Relaxed structures from a DFT study of BF3 adsorbed on Mo(111)

They can include metastable forms and reference structures, such as a clean host or a free molecule. Learned potentials proposed many of the starting structures, and made any amorphous part.

A slab (BF3Mo84), relaxed in rev-vdW-DF2 with the first 42 atoms held:
88
Lattice="11.7814 0 0 -5.8907 10.203 0 0 0 25" pbc="T T F"
Mo 9.257 0.486 6
Mo 1.683 1.943 6
Mo 5.891 3.401 6
Mo -1.683 4.859 6
Mo 2.525 6.316 6
Mo 6.732 7.774 6
Mo -0.841 9.231 6
Mo 6.732 0.972 6.909
Mo -0.841 2.429 6.909
Mo 3.366 3.887 6.909
Mo 7.574 5.344 6.909
Mo 0 6.802 6.909
Mo 4.208 8.26 6.909
Mo -3.366 9.717 6.909
Mo 0 0 7.818
Mo 4.208 1.458 7.818
Mo 8.415 2.915 7.818
Mo 0.842 4.373 7.818
Mo 5.049 5.83 7.818
Mo -2.525 7.288 7.818
Mo 1.683 8.745 7.818
Mo 9.257 0.486 8.727
Mo 1.683 1.943 8.727
Mo 5.891 3.401 8.727
Mo -1.683 4.859 8.727
Mo 2.525 6.316 8.727
Mo 6.732 7.774 8.727
Mo -0.841 9.231 8.727
Mo 6.732 0.972 9.636
Mo -0.841 2.429 9.636
Mo 3.366 3.887 9.636
Mo 7.574 5.344 9.636
Mo 0 6.802 9.636
Mo 4.208 8.26 9.636
Mo -3.366 9.717 9.636
Mo 0 0 10.545
Mo 4.208 1.458 10.545
Mo 8.415 2.915 10.545
Mo 0.842 4.373 10.545
Mo 5.049 5.83 10.545
Mo -2.525 7.288 10.545
Mo 1.683 8.745 10.545
Mo 9.261 0.485 11.46
Mo 1.681 1.944 11.469
Mo 5.889 3.406 11.461
Mo -1.68 4.86 11.47
Mo 2.525 6.314 11.47
Mo 6.732 7.775 11.474
Mo -0.846 9.228 11.461
Mo 6.731 0.967 12.3
Mo -0.848 2.429 12.405
Mo 3.362 3.875 12.405
Mo 7.575 5.335 12.405
Mo 0.004 6.799 12.406
Mo 4.2 8.253 12.405
Mo -3.367 9.718 12.405
Mo 4.213 1.453 13.28
Mo 8.403 2.904 13.278
Mo 0.838 4.372 13.302
Mo 5.042 5.831 13.3
Mo -2.533 7.284 13.299
Mo 1.675 8.754 13.277
Mo 5.889 10.201 13.299
Mo 9.251 0.484 14.244
Mo 5.881 3.397 14.243
Mo -0.85 9.225 14.245
Mo 1.7 1.935 14.292
Mo -1.708 4.837 14.291
Mo 2.508 6.335 14.294
Mo 6.723 7.771 14.295
Mo 6.725 0.965 14.941
Mo -0.878 2.428 15.03
Mo 3.373 3.856 15.031
Mo 7.572 5.303 15.033
Mo 0.007 6.824 15.03
Mo 4.166 8.269 15.035
Mo -3.345 9.736 15.037
Mo 0.833 4.368 15.739
Mo 5.034 5.827 15.739
Mo -2.535 7.276 15.739
Mo 5.887 10.201 15.739
Mo 4.231 1.446 15.822
Mo 8.38 2.885 15.819
Mo 1.664 8.773 15.82
B 6.719 0.967 17.252
F 5.396 1.219 17.805
F 7.6 1.987 17.802
F 1.273 9.896 17.803

A slab (BF3Mo84), relaxed in rev-vdW-DF2 with the first 42 atoms held:
88
Lattice="11.7814 0 0 -5.8907 10.203 0 0 0 25" pbc="T T F"
Mo 9.257 0.486 6
Mo 1.683 1.943 6
Mo 5.891 3.401 6
Mo -1.683 4.859 6
Mo 2.525 6.316 6
Mo 6.732 7.774 6
Mo -0.841 9.231 6
Mo 6.732 0.972 6.909
Mo -0.841 2.429 6.909
Mo 3.366 3.887 6.909
Mo 7.574 5.344 6.909
Mo 0 6.802 6.909
Mo 4.208 8.26 6.909
Mo -3.366 9.717 6.909
Mo 0 0 7.818
Mo 4.208 1.458 7.818
Mo 8.415 2.915 7.818
Mo 0.842 4.373 7.818
Mo 5.049 5.83 7.818
Mo -2.525 7.288 7.818
Mo 1.683 8.745 7.818
Mo 9.257 0.486 8.727
Mo 1.683 1.943 8.727
Mo 5.891 3.401 8.727
Mo -1.683 4.859 8.727
Mo 2.525 6.316 8.727
Mo 6.732 7.774 8.727
Mo -0.841 9.231 8.727
Mo 6.732 0.972 9.636
Mo -0.841 2.429 9.636
Mo 3.366 3.887 9.636
Mo 7.574 5.344 9.636
Mo 0 6.802 9.636
Mo 4.208 8.26 9.636
Mo -3.366 9.717 9.636
Mo 0 0 10.545
Mo 4.208 1.458 10.545
Mo 8.415 2.915 10.545
Mo 0.842 4.373 10.545
Mo 5.049 5.83 10.545
Mo -2.525 7.288 10.545
Mo 1.683 8.745 10.545
Mo 9.257 0.488 11.463
Mo 1.682 1.946 11.464
Mo 5.892 3.402 11.464
Mo -1.683 4.859 11.472
Mo 2.524 6.315 11.462
Mo 6.734 7.774 11.464
Mo -0.842 9.229 11.464
Mo 6.731 0.965 12.396
Mo -0.847 2.432 12.416
Mo 3.365 3.883 12.396
Mo 7.58 5.338 12.415
Mo -0.006 6.791 12.415
Mo 4.206 8.256 12.401
Mo -3.37 9.713 12.396
Mo 11.779 0 13.282
Mo 4.202 1.456 13.287
Mo 8.412 2.914 13.274
Mo 0.834 4.373 13.276
Mo 5.045 5.828 13.283
Mo -2.53 7.284 13.275
Mo 1.676 8.745 13.283
Mo 9.235 0.49 14.289
Mo 1.683 1.969 14.291
Mo 5.903 3.382 14.288
Mo 2.523 6.298 14.286
Mo 6.737 7.783 14.29
Mo -0.873 9.218 14.287
Mo -1.689 4.854 14.428
Mo 6.722 0.961 15.016
Mo -0.833 2.38 15.021
Mo 3.366 3.883 15.017
Mo 7.52 5.35 15.02
Mo 0.027 6.836 15.019
Mo 4.201 8.257 15.011
Mo -3.375 9.721 15.016
Mo 11.768 -0.001 15.737
Mo 4.2 1.452 15.739
Mo 5.044 5.83 15.738
Mo 1.676 8.737 15.739
Mo 8.378 2.879 15.764
Mo 0.872 4.366 15.764
Mo -2.552 7.316 15.762
B -1.695 4.845 16.972
F 9.222 3.846 17.599
F -0.396 4.598 17.597
F -2.13 6.095 17.593
